Relaxed structures from a DFT study of interstitial H in amorphous InGaZnO4

They can include metastable forms and reference structures, such as a clean host or a free molecule. Learned potentials proposed many of the starting structures, and made any amorphous part.

A periodic cell (Ga24HIn24O96Zn24, charge -1), relaxed in HSE06:
169
Lattice="12.9591 0 0 0 12.9591 0 0 0 12.9591" pbc="T T T"
O 7.511 0.463 0.163
Zn 1.192 10.166 0.208
O 10.383 0.627 0.317
O 3.332 5.733 0.267
In 5.362 6.144 0.37
Zn 11.301 9.72 0.428
In 10.26 2.641 0.631
Zn 8.867 8.218 0.623
In 12.024 6.872 0.951
O 0.442 0.905 1.145
Zn 11.829 12.682 1.121
O 7.711 6.775 1.183
O 2.753 9.679 1.208
O 9.521 4.415 1.32
O 12.626 10.916 1.287
O 6.601 2.562 1.543
In 2.52 4.315 1.578
O 10.514 8.283 1.569
In 4.32 11.024 1.607
O 6.023 9.598 1.706
O 8.874 11.429 1.703
O 3.464 12.902 1.656
Ga 7.065 0.84 1.921
O 3.96 2.928 2.046
O 0.808 6.984 2.239
Zn 1.625 12.631 2.159
O 5.553 5.375 2.252
Ga 7.295 10.807 2.338
O 0.644 3.942 2.419
O 6.14 12.287 2.46
O 10.968 2.512 2.654
Ga 5.582 3.579 2.676
In 2.247 8.343 2.668
Ga 3.651 1.337 2.85
O 11.473 5.953 2.952
Ga 7.675 6.343 2.993
O 8.452 0.975 3.126
In 12.903 2.045 3.081
O 4.113 7.699 3.095
O 11.677 12.515 3.149
Ga 12.537 10.871 3.215
Zn 9.798 12.482 3.208
In 10.152 4.309 3.336
Ga 0.359 5.544 3.282
O 1.381 11.178 3.37
O 1.913 1.263 3.515
O 2.831 5.216 3.547
Zn 10.613 7.849 3.625
O 8.136 4.679 3.7
Ga 4.564 6.018 3.849
O 4.194 10.701 3.826
In 5.483 9.011 3.935
O 11.884 9.363 3.985
O 7.346 10.016 3.957
O 5.015 1.317 4.1
O 6.323 6.968 4.128
O 8.793 7.378 4.139
Zn 5.125 12.334 4.443
O 5.352 4.113 4.469
O 1.921 8.847 4.681
Ga 2.423 10.78 4.928
In 8.026 1.049 5.08
O 0.508 5.437 5.098
O 12.924 1.715 5.156
O 9.413 12.069 5.164
Zn 7.148 4.507 5.321
O 10.842 4.056 5.387
O 3.024 12.585 5.404
Ga 1.745 1.149 5.462
Zn 8.159 10.632 5.524
In 2.42 4.753 5.615
Ga 7.482 7.651 5.575
O 4.006 6.265 5.727
O 11.251 7.21 5.661
O 6.71 12.465 5.704
In 12.879 8.918 5.792
In 4.863 2.531 5.927
O 2.756 2.705 5.879
O 7.055 2.635 6.034
Ga 11.826 5.481 5.955
O 5.986 8.773 6.037
O 0.666 10.899 5.976
Zn 11.446 2.325 6.211
In 3.02 8.042 6.365
O 8.669 8.921 6.501
O 9.554 1.478 6.552
O 7.132 6.034 6.593
O 3.393 10.113 6.599
Ga 9.891 12.591 6.867
Ga 10.245 8.008 7.01
O 1.135 7.875 7.155
O 1.374 0.371 7.275
O 11.41 9.398 7.261
O 4.765 0.982 7.431
Ga 5.407 5.998 7.419
Ga 0.14 11.898 7.361
In 3.39 12.135 7.435
O 4.833 4.195 7.508
Ga 6.365 12.764 7.492
O 11.501 12.745 7.641
Zn 8.079 2.429 7.71
O 2.077 5.086 7.711
O 12.168 5.434 7.744
O 8.579 11.77 7.898
O 4.317 7.436 8.02
In 5.309 9.412 7.981
O 12.45 2.434 8.14
O 5.316 11.453 8.116
O 9.678 6.964 8.388
Zn 8.496 9.823 8.354
Zn 8.202 5.737 8.629
O 7.115 0.987 8.668
Zn 1.389 1.737 8.654
Ga 3.362 4.218 8.659
In 0.793 6.54 8.659
O 8.423 3.828 8.89
Ga 12.186 4.051 8.901
Zn 11.854 9.597 9.125
O 0.102 11.113 9.085
O 6.29 6.055 9.18
O 6.981 9.044 9.17
Zn 11.626 0.975 9.259
O 3 2.532 9.264
O 2.717 12.3 9.375
In 4.903 1.532 9.53
Zn 8.495 12.932 9.618
O 9.901 9.583 9.708
O 9.863 1.347 9.824
O 12.296 7.755 9.822
O 4.098 9.445 9.811
In 4.014 7.417 10.146
O 10.863 4.231 10.152
O 0.466 4.646 10.163
O 3.871 5.175 10.203
Ga 9.4 3.09 10.253
Ga 1.123 12.057 10.263
Zn 5.908 4.632 10.433
O 1.991 7.046 10.399
In 10.295 7.327 10.429
O 0.369 0.829 10.457
Zn 7.029 7.633 10.454
O 5.914 2.769 10.76
O 8.472 6.413 10.844
In 3.851 11.199 10.821
O 5.016 12.911 10.764
O 8.188 11.827 11.179
Ga 9.115 10.154 11.257
Zn 0.491 7.655 11.422
In 2.189 5.097 11.544
Ga 12.037 4.754 11.641
O 1.848 11.259 11.717
O 5.415 7.597 11.793
H 10.28 8.477 11.93
Zn 6.362 12.398 11.941
O 8.797 3.174 11.982
O 7.894 9.135 12.205
In 0.672 1.923 12.308
O 6.564 4.823 12.331
O 10.77 6.014 12.283
O 11.951 3.089 12.43
O 10.321 10.998 12.361
Zn 6.807 2.789 12.487
O 0.373 5.85 12.498
O 5.087 10.956 12.541
O 2.095 3.306 12.611
In 8.634 5.317 12.655
Zn 6.008 9.267 12.688
O 12.899 8.653 12.88
Ga 9.093 12.339 12.948

A periodic cell (Ga24HIn24O96Zn24, charge +1), relaxed in r2SCAN:
169
Lattice="12.9591 0 0 0 12.9591 0 0 0 12.9591" pbc="T T T"
Ga 9.132 12.317 0
O 7.566 0.435 0.166
Zn 1.183 10.179 0.192
O 10.422 0.623 0.256
O 3.324 5.758 0.257
In 5.345 6.195 0.396
In 10.248 2.655 0.591
Zn 11.303 9.797 0.552
Zn 8.749 8.315 0.836
In 12.014 6.902 0.952
O 0.453 0.95 1.133
O 2.781 9.697 1.143
Zn 11.848 12.733 1.135
O 7.644 6.804 1.176
O 9.652 4.523 1.253
O 12.657 10.972 1.306
O 6.621 2.567 1.495
In 2.496 4.307 1.55
O 10.475 8.333 1.546
In 4.33 11.064 1.601
O 3.461 12.932 1.628
O 6.068 9.599 1.706
O 8.938 11.376 1.706
Ga 7.074 0.845 1.906
O 3.954 2.929 2.033
Zn 1.622 12.637 2.118
O 5.577 5.351 2.245
O 0.804 7.035 2.222
O 0.609 3.967 2.402
Ga 7.33 10.823 2.365
O 6.154 12.284 2.456
O 10.939 2.506 2.618
In 2.25 8.399 2.639
Ga 5.587 3.548 2.661
Ga 3.637 1.343 2.851
O 11.479 6.003 2.947
Ga 7.637 6.294 2.971
O 4.122 7.684 2.994
O 8.472 0.943 3.105
In 12.886 2.052 3.083
Ga 12.563 10.917 3.248
Zn 9.833 12.472 3.217
O 11.712 12.573 3.173
In 10.174 4.33 3.31
Ga 0.38 5.585 3.267
O 1.422 11.172 3.343
O 1.9 1.253 3.519
O 2.808 5.224 3.527
O 8.12 4.612 3.609
Zn 10.627 7.851 3.62
Ga 4.548 6.012 3.789
O 4.196 10.702 3.814
In 5.471 9.002 3.896
O 11.873 9.394 3.961
O 7.364 9.983 3.965
O 5.037 1.315 4.076
O 6.307 6.969 4.096
O 8.803 7.328 4.099
O 5.341 4.106 4.456
Zn 5.108 12.339 4.452
O 1.941 8.856 4.678
Ga 2.441 10.797 4.92
In 8.053 1.005 5.074
O 0.505 5.469 5.089
O 12.915 1.754 5.171
Zn 7.174 4.42 5.245
O 9.414 12.05 5.171
O 10.809 4.066 5.383
O 3.051 12.592 5.4
Ga 1.727 1.143 5.463
Ga 7.486 7.662 5.505
In 2.392 4.718 5.584
O 11.287 7.239 5.596
Zn 8.088 10.67 5.555
O 4.009 6.273 5.681
O 6.711 12.407 5.725
In 12.878 8.932 5.772
In 4.863 2.518 5.911
O 2.751 2.686 5.889
Ga 11.815 5.488 5.933
O 0.661 10.922 5.946
O 7.067 2.598 6.021
O 5.955 8.728 6.02
Zn 11.424 2.319 6.221
In 3 8.058 6.373
O 7.117 5.99 6.473
O 8.634 8.928 6.471
O 9.574 1.431 6.572
O 3.414 10.129 6.614
Ga 10.233 8.038 6.893
Ga 9.921 12.524 6.888
Ga 5.298 5.993 7.16
O 1.119 7.938 7.188
O 1.374 0.371 7.278
O 11.373 9.419 7.266
O 4.759 0.984 7.439
Ga 0.145 11.88 7.373
O 4.84 4.189 7.466
In 3.378 12.147 7.453
Ga 6.328 12.771 7.501
Zn 8.124 2.367 7.691
O 2.111 5.125 7.686
O 12.167 5.459 7.723
O 11.523 12.749 7.668
In 5.286 9.419 7.946
O 4.32 7.415 8.011
O 8.682 11.651 7.984
O 12.436 2.456 8.141
Zn 8.217 5.595 8.187
O 9.645 6.852 8.152
O 5.329 11.451 8.191
Zn 8.496 9.704 8.381
Ga 3.389 4.249 8.644
In 0.809 6.539 8.645
O 7.146 0.958 8.657
Zn 1.397 1.745 8.657
O 8.415 3.821 8.823
Ga 12.168 4.074 8.887
O 6.358 6.015 8.957
H 6.547 6.984 9.007
O 6.975 8.754 9.089
Zn 11.862 9.529 9.128
O 0.106 11.052 9.087
Zn 11.621 0.996 9.263
O 2.994 2.579 9.279
O 2.706 12.341 9.393
In 4.912 1.588 9.532
Zn 8.541 12.948 9.603
O 9.864 1.415 9.821
O 12.267 7.697 9.81
O 9.882 9.281 9.835
O 4.122 9.487 9.806
O 10.795 4.438 10.099
In 10.31 6.98 10.147
Ga 9.389 3.161 10.233
O 0.45 4.671 10.152
O 3.939 5.239 10.176
In 3.985 7.48 10.16
Ga 1.1 12.046 10.261
O 0.353 0.831 10.422
Zn 5.936 4.732 10.444
O 1.972 7.06 10.416
O 5.989 2.849 10.697
O 5.02 0.023 10.794
O 8.438 6.453 10.839
Zn 7.208 7.892 10.799
In 3.857 11.254 10.829
O 8.206 11.823 11.147
Ga 9.118 10.191 11.218
Zn 0.465 7.667 11.431
In 2.206 5.111 11.522
Ga 12.042 4.819 11.634
O 1.845 11.282 11.726
O 5.441 7.651 11.797
Zn 6.382 12.461 11.937
O 8.787 3.237 11.966
O 10.78 6.195 12.187
O 7.954 9.136 12.235
In 0.65 1.941 12.268
O 11.902 3.115 12.315
O 6.556 4.889 12.315
O 10.342 10.936 12.339
Zn 6.79 2.856 12.463
O 0.378 5.863 12.521
O 5.125 11.001 12.534
O 2.093 3.319 12.581
In 8.638 5.388 12.651
Zn 5.956 9.298 12.74
O 12.823 8.702 12.845

A periodic cell (Ga24HIn24O96Zn24, charge +1), relaxed in HSE06:
169
Lattice="12.9591 0 0 0 12.9591 0 0 0 12.9591" pbc="T T T"
Ga 9.114 12.325 0.011
O 7.543 0.437 0.17
O 3.333 5.738 0.24
Zn 1.193 10.171 0.19
O 10.402 0.625 0.278
In 5.346 6.166 0.371
Zn 11.328 9.802 0.539
In 10.268 2.655 0.58
Zn 8.762 8.304 0.822
In 12.033 6.914 0.939
O 0.445 0.962 1.14
O 9.646 4.499 1.242
O 7.669 6.79 1.177
O 2.766 9.702 1.183
Zn 11.843 12.743 1.157
O 12.672 10.975 1.306
O 6.613 2.572 1.503
In 2.511 4.309 1.542
O 10.494 8.33 1.524
In 4.314 11.063 1.61
O 3.45 12.924 1.643
O 6.042 9.617 1.717
O 8.897 11.387 1.71
Ga 7.074 0.854 1.913
O 3.949 2.924 2.022
Zn 1.612 12.649 2.141
O 5.557 5.36 2.229
O 0.809 7.045 2.223
O 0.636 3.978 2.394
Ga 7.296 10.84 2.372
O 6.139 12.305 2.46
O 10.974 2.526 2.599
Ga 5.571 3.561 2.646
In 2.252 8.395 2.662
Ga 3.636 1.344 2.849
O 11.488 5.998 2.92
Ga 7.659 6.319 2.975
O 4.113 7.702 3.039
O 8.456 0.946 3.127
In 12.909 2.086 3.083
Ga 12.557 10.908 3.243
Zn 9.804 12.455 3.229
O 11.679 12.538 3.169
In 10.189 4.329 3.291
Ga 0.383 5.59 3.253
O 1.401 11.196 3.375
O 1.904 1.268 3.52
O 2.825 5.22 3.522
O 8.158 4.653 3.62
Zn 10.639 7.849 3.613
Ga 4.553 6.02 3.786
O 4.192 10.707 3.82
In 5.463 9.012 3.916
O 11.886 9.389 3.974
O 7.334 10.006 3.972
O 5.012 1.318 4.088
O 6.312 6.974 4.085
O 8.799 7.373 4.092
O 5.349 4.105 4.441
Zn 5.111 12.343 4.451
O 1.935 8.863 4.685
Ga 2.433 10.798 4.929
In 8.046 1 5.087
O 0.515 5.457 5.069
O 12.924 1.752 5.156
Zn 7.174 4.418 5.228
O 9.403 12.042 5.185
O 10.836 4.064 5.359
O 3.038 12.59 5.416
Ga 1.735 1.152 5.464
Ga 7.482 7.662 5.504
In 2.401 4.728 5.574
O 11.288 7.223 5.595
Zn 8.103 10.649 5.556
O 4.005 6.283 5.681
O 6.707 12.428 5.733
In 12.878 8.94 5.785
In 4.862 2.523 5.907
O 2.758 2.702 5.876
Ga 11.833 5.48 5.923
O 7.061 2.597 6.014
O 5.961 8.726 6.023
O 0.673 10.908 5.985
Zn 11.429 2.313 6.207
In 2.998 8.063 6.372
O 7.113 5.992 6.466
O 8.641 8.91 6.48
O 9.566 1.425 6.562
O 3.415 10.118 6.614
Ga 10.237 8.012 6.893
Ga 9.918 12.524 6.892
Ga 5.297 5.999 7.152
O 1.123 7.919 7.172
O 1.376 0.38 7.281
O 11.374 9.388 7.272
Ga 0.148 11.896 7.382
O 4.749 0.997 7.452
O 4.836 4.201 7.455
In 3.374 12.136 7.45
Ga 6.301 12.787 7.497
O 11.527 12.767 7.645
Zn 8.112 2.361 7.69
O 2.114 5.126 7.675
O 12.182 5.451 7.712
In 5.292 9.413 7.948
O 4.324 7.42 8.007
O 8.718 11.632 8.001
O 12.439 2.463 8.154
Zn 8.213 5.593 8.187
O 9.65 6.848 8.17
O 5.32 11.442 8.152
Zn 8.507 9.685 8.39
O 7.152 0.941 8.647
Ga 3.389 4.253 8.632
In 0.812 6.536 8.634
Zn 1.393 1.752 8.66
O 8.435 3.815 8.814
Ga 12.173 4.082 8.889
O 6.365 6.021 8.957
H 6.545 6.988 8.999
O 6.971 8.745 9.089
Zn 11.852 9.532 9.13
O 0.076 11.077 9.099
Zn 11.627 0.995 9.26
O 2.997 2.587 9.271
O 2.699 12.306 9.38
In 4.887 1.579 9.545
Zn 8.546 12.936 9.598
O 9.871 1.408 9.825
O 12.263 7.69 9.801
O 4.145 9.479 9.813
O 9.877 9.28 9.864
O 10.808 4.424 10.102
O 0.453 4.684 10.148
Ga 9.401 3.154 10.226
O 3.933 5.242 10.167
In 10.312 6.989 10.158
In 3.983 7.48 10.15
Ga 1.1 12.045 10.264
O 0.366 0.829 10.445
Zn 5.92 4.718 10.437
O 1.979 7.056 10.397
O 5.967 2.835 10.695
Zn 7.204 7.888 10.806
In 3.849 11.239 10.825
O 5.013 12.957 10.771
O 8.46 6.471 10.872
Ga 9.107 10.197 11.236
O 8.202 11.826 11.161
Zn 0.46 7.649 11.413
In 2.205 5.11 11.515
Ga 12.05 4.819 11.632
O 1.852 11.26 11.709
O 5.429 7.641 11.804
Zn 6.364 12.446 11.941
O 8.798 3.235 11.956
O 10.801 6.191 12.183
O 7.94 9.14 12.241
In 0.655 1.945 12.28
O 11.917 3.117 12.316
O 6.567 4.883 12.302
O 10.32 10.937 12.362
Zn 6.806 2.848 12.455
O 0.387 5.864 12.515
O 5.098 10.994 12.54
O 2.086 3.325 12.572
In 8.645 5.375 12.652
O 12.835 8.699 12.828
Zn 5.942 9.296 12.753

A periodic cell (Ga24HIn24O96Zn24, charge +1), relaxed in r2SCAN:
169
Lattice="12.9591 0 0 0 12.9591 0 0 0 12.9591" pbc="T T T"
O 7.579 0.439 0.148
O 10.441 0.626 0.219
Zn 1.153 10.179 0.246
O 3.329 5.763 0.281
In 5.364 6.166 0.379
Zn 11.266 9.8 0.529
In 10.25 2.659 0.589
Zn 8.761 8.277 0.785
In 12.017 6.918 0.95
O 0.461 0.945 1.133
O 2.783 9.7 1.14
Zn 11.845 12.743 1.139
O 7.652 6.777 1.18
O 9.623 4.516 1.266
O 12.612 10.965 1.313
O 6.634 2.559 1.506
O 10.47 8.329 1.546
In 2.515 4.306 1.577
In 4.361 11.044 1.598
O 3.482 12.915 1.622
O 6.097 9.588 1.672
O 8.969 11.41 1.685
Ga 7.093 0.835 1.894
O 3.975 2.924 2.042
Zn 1.638 12.644 2.115
O 5.595 5.343 2.247
O 0.811 7.024 2.218
Ga 7.368 10.821 2.319
O 0.624 3.964 2.424
O 6.176 12.27 2.439
O 10.948 2.504 2.613
In 2.276 8.368 2.624
Ga 5.609 3.546 2.673
Ga 3.661 1.332 2.845
O 11.476 6.004 2.943
Ga 7.643 6.254 2.968
O 4.141 7.668 3.014
O 8.474 0.955 3.109
In 12.893 2.044 3.085
Ga 12.553 10.924 3.248
Zn 9.844 12.503 3.214
O 11.725 12.595 3.178
In 10.171 4.324 3.315
Ga 0.367 5.583 3.272
O 1.414 11.184 3.335
O 1.92 1.255 3.513
O 2.834 5.226 3.547
Zn 10.619 7.852 3.62
O 8.118 4.589 3.659
Ga 4.577 5.995 3.827
In 5.532 8.985 3.826
O 4.221 10.684 3.803
O 7.423 9.976 3.913
O 11.858 9.406 3.967
O 5.048 1.302 4.085
O 6.327 6.933 4.108
O 8.81 7.297 4.112
Zn 5.128 12.323 4.441
O 5.351 4.107 4.467
O 1.935 8.866 4.653
Ga 2.447 10.79 4.896
In 8.035 1.026 5.073
O 0.517 5.496 5.094
O 12.927 1.739 5.173
O 9.424 12.069 5.164
Zn 7.162 4.46 5.309
O 10.847 4.069 5.373
O 3.05 12.575 5.393
Ga 1.742 1.138 5.455
Ga 7.508 7.622 5.516
Zn 8.142 10.648 5.508
In 2.404 4.729 5.596
O 11.275 7.248 5.606
O 4.032 6.264 5.733
O 6.719 12.397 5.719
In 12.86 8.934 5.775
In 4.862 2.528 5.918
O 2.75 2.687 5.9
Ga 11.825 5.503 5.94
O 6.01 8.749 5.927
O 7.054 2.607 6.04
O 0.679 10.91 5.958
Zn 11.433 2.328 6.211
In 2.979 8.035 6.325
O 8.625 8.933 6.494
O 9.562 1.469 6.565
O 7.099 6.014 6.564
O 3.444 10.105 6.612
Ga 10.222 8.03 6.92
Ga 9.921 12.569 6.873
O 1.116 7.935 7.173
O 1.389 0.357 7.285
Ga 5.323 6.016 7.326
O 11.364 9.421 7.268
O 4.75 0.976 7.43
Ga 0.136 11.882 7.366
O 4.835 4.187 7.505
In 3.365 12.15 7.453
Ga 6.329 12.77 7.49
O 11.534 12.795 7.634
Zn 8.111 2.408 7.707
O 2.104 5.116 7.696
O 12.17 5.493 7.731
In 5.334 9.459 7.745
O 4.305 7.54 7.997
O 8.691 11.712 7.975
O 12.44 2.48 8.135
O 9.613 6.861 8.178
O 5.307 11.457 8.182
Zn 8.074 5.714 8.419
Zn 8.502 9.782 8.379
Zn 1.359 1.762 8.632
Ga 3.354 4.193 8.647
O 7.12 0.968 8.658
In 0.832 6.558 8.66
O 8.355 3.859 8.861
Ga 12.173 4.101 8.883
O 6.205 6.123 9.145
Zn 11.827 9.541 9.137
O 0.053 11.068 9.088
O 6.889 9.129 9.203
Zn 11.608 1.019 9.251
O 2.981 2.515 9.264
O 2.672 12.207 9.4
In 4.932 1.581 9.516
Zn 8.534 0.006 9.601
O 9.849 1.44 9.791
O 12.294 7.719 9.824
O 9.875 9.284 9.813
O 4.334 9.516 10.009
O 10.804 4.434 10.099
O 0.456 4.702 10.149
In 4.104 7.322 10.108
H 5.309 9.583 10.117
Ga 9.376 3.184 10.229
O 3.868 5.141 10.199
In 10.336 7.007 10.151
Ga 1.041 12.051 10.264
O 0.338 0.845 10.416
Zn 5.963 4.654 10.387
O 2.042 7.129 10.399
Zn 7.079 7.63 10.409
O 5.994 2.801 10.724
O 4.976 0.06 10.846
O 8.472 6.395 10.773
In 3.763 11.36 10.984
O 8.184 11.818 11.13
Ga 9.045 10.147 11.199
Zn 0.521 7.7 11.429
Ga 12.04 4.835 11.63
In 2.195 5.124 11.551
O 5.462 7.606 11.76
O 1.765 11.33 11.775
Zn 6.393 12.456 11.916
O 8.801 3.231 11.969
O 10.771 6.2 12.197
O 7.955 9.046 12.193
In 0.648 1.951 12.273
O 11.913 3.139 12.332
O 6.566 4.86 12.3
O 10.309 10.91 12.29
Zn 6.803 2.841 12.48
O 0.379 5.896 12.502
O 5.155 10.966 12.527
O 2.084 3.327 12.608
In 8.633 5.383 12.636
Zn 6.039 9.249 12.684
O 12.815 8.71 12.84
Ga 9.149 12.317 12.921

A periodic cell (Ga24HIn24O96Zn24, charge +1), relaxed in HSE06:
169
Lattice="12.9591 0 0 0 12.9591 0 0 0 12.9591" pbc="T T T"
O 7.558 0.446 0.153
O 10.423 0.629 0.245
Zn 1.163 10.17 0.238
O 3.337 5.744 0.26
In 5.363 6.138 0.351
Zn 11.289 9.805 0.516
In 10.273 2.659 0.578
Zn 8.771 8.268 0.78
In 12.035 6.927 0.939
O 0.454 0.955 1.14
O 7.677 6.763 1.182
O 2.765 9.702 1.181
Zn 11.842 12.75 1.16
O 9.624 4.491 1.255
O 12.628 10.966 1.313
O 6.622 2.564 1.512
O 10.491 8.327 1.526
In 2.529 4.312 1.567
In 4.34 11.043 1.605
O 3.468 12.907 1.638
O 6.065 9.605 1.68
O 8.927 11.421 1.687
Ga 7.091 0.846 1.901
O 3.964 2.92 2.031
Zn 1.626 12.653 2.14
O 5.564 5.354 2.228
O 0.815 7.035 2.221
Ga 7.33 10.837 2.32
O 0.651 3.976 2.415
O 6.157 12.292 2.438
O 10.983 2.523 2.595
Ga 5.588 3.561 2.654
In 2.274 8.368 2.651
Ga 3.656 1.334 2.843
O 11.486 5.998 2.921
Ga 7.669 6.282 2.973
O 8.456 0.959 3.131
In 12.917 2.078 3.086
O 4.127 7.684 3.062
Ga 12.545 10.913 3.243
Zn 9.813 12.487 3.222
O 11.69 12.559 3.174
In 10.189 4.322 3.296
Ga 0.373 5.588 3.261
O 1.391 11.203 3.368
O 1.922 1.266 3.517
O 2.847 5.222 3.545
Zn 10.636 7.849 3.615
O 8.159 4.631 3.664
Ga 4.579 6.003 3.825
In 5.522 8.996 3.837
O 4.216 10.691 3.81
O 7.391 10.001 3.914
O 11.87 9.401 3.986
O 5.019 1.305 4.097
O 6.331 6.938 4.092
O 8.807 7.344 4.105
O 5.359 4.105 4.45
Zn 5.135 12.327 4.437
O 1.93 8.873 4.664
Ga 2.439 10.791 4.906
In 8.03 1.019 5.087
O 0.526 5.482 5.078
O 12.937 1.738 5.16
O 9.416 12.057 5.177
Zn 7.163 4.452 5.284
O 10.868 4.067 5.352
O 3.035 12.571 5.412
Ga 1.749 1.147 5.459
Ga 7.505 7.621 5.51
Zn 8.173 10.614 5.498
In 2.413 4.738 5.59
O 11.275 7.232 5.609
O 4.029 6.275 5.736
O 6.713 12.424 5.728
In 12.861 8.942 5.791
In 4.861 2.531 5.912
O 2.758 2.702 5.886
Ga 11.841 5.495 5.929
O 6.019 8.748 5.924
O 7.047 2.605 6.034
O 0.696 10.894 6.005
Zn 11.439 2.324 6.201
In 2.978 8.035 6.328
O 7.099 6.014 6.546
O 8.631 8.914 6.505
O 9.555 1.458 6.556
O 3.45 10.089 6.614
Ga 10.226 8.007 6.924
Ga 9.921 12.566 6.877
O 1.12 7.918 7.16
O 1.393 0.368 7.293
Ga 5.331 6.019 7.324
O 11.365 9.392 7.276
O 4.736 0.99 7.445
Ga 0.142 11.897 7.378
O 4.83 4.199 7.493
In 3.359 12.139 7.452
Ga 6.298 12.788 7.485
O 11.541 12.81 7.611
Zn 8.099 2.395 7.707
O 2.105 5.12 7.687
O 12.181 5.483 7.721
In 5.336 9.456 7.73
O 4.32 7.538 8.002
O 8.731 11.695 7.994
O 12.444 2.486 8.149
O 5.296 11.45 8.147
O 9.616 6.861 8.2
Zn 8.088 5.69 8.383
Zn 8.504 9.77 8.391
Zn 1.361 1.766 8.644
Ga 3.357 4.205 8.636
In 0.828 6.555 8.648
O 7.123 0.951 8.651
O 8.388 3.845 8.85
Ga 12.178 4.107 8.886
O 6.237 6.103 9.13
Zn 11.815 9.546 9.141
O 0.022 11.095 9.103
Zn 11.616 1.016 9.247
O 6.872 9.126 9.195
O 2.987 2.531 9.261
O 2.665 12.174 9.388
In 4.909 1.577 9.529
Zn 8.54 12.953 9.597
O 9.859 1.429 9.801
O 12.282 7.712 9.814
O 9.864 9.287 9.842
O 4.342 9.513 10.014
O 10.818 4.419 10.105
O 0.46 4.715 10.146
In 4.083 7.335 10.104
H 5.318 9.573 10.085
Ga 9.393 3.173 10.225
O 3.865 5.159 10.186
In 10.329 7.021 10.168
Ga 1.045 12.049 10.268
O 0.355 0.842 10.439
Zn 5.954 4.649 10.384
O 2.037 7.127 10.379
Zn 7.061 7.608 10.388
O 5.975 2.793 10.719
O 4.968 0.042 10.828
O 8.485 6.436 10.827
In 3.763 11.348 10.972
O 8.181 11.825 11.145
Ga 9.035 10.155 11.224
Zn 0.506 7.679 11.412
In 2.197 5.119 11.541
Ga 12.049 4.834 11.629
O 5.444 7.594 11.756
O 1.78 11.309 11.759
Zn 6.377 12.444 11.923
O 8.813 3.23 11.961
O 10.794 6.195 12.195
O 7.943 9.076 12.224
In 0.654 1.953 12.288
O 11.93 3.139 12.331
O 6.579 4.853 12.291
O 10.294 10.918 12.311
Zn 6.818 2.832 12.469
O 0.39 5.893 12.498
O 5.128 10.963 12.534
O 2.08 3.331 12.597
In 8.641 5.371 12.641
Zn 6.024 9.247 12.689
O 12.825 8.706 12.825
Ga 9.132 12.327 12.931
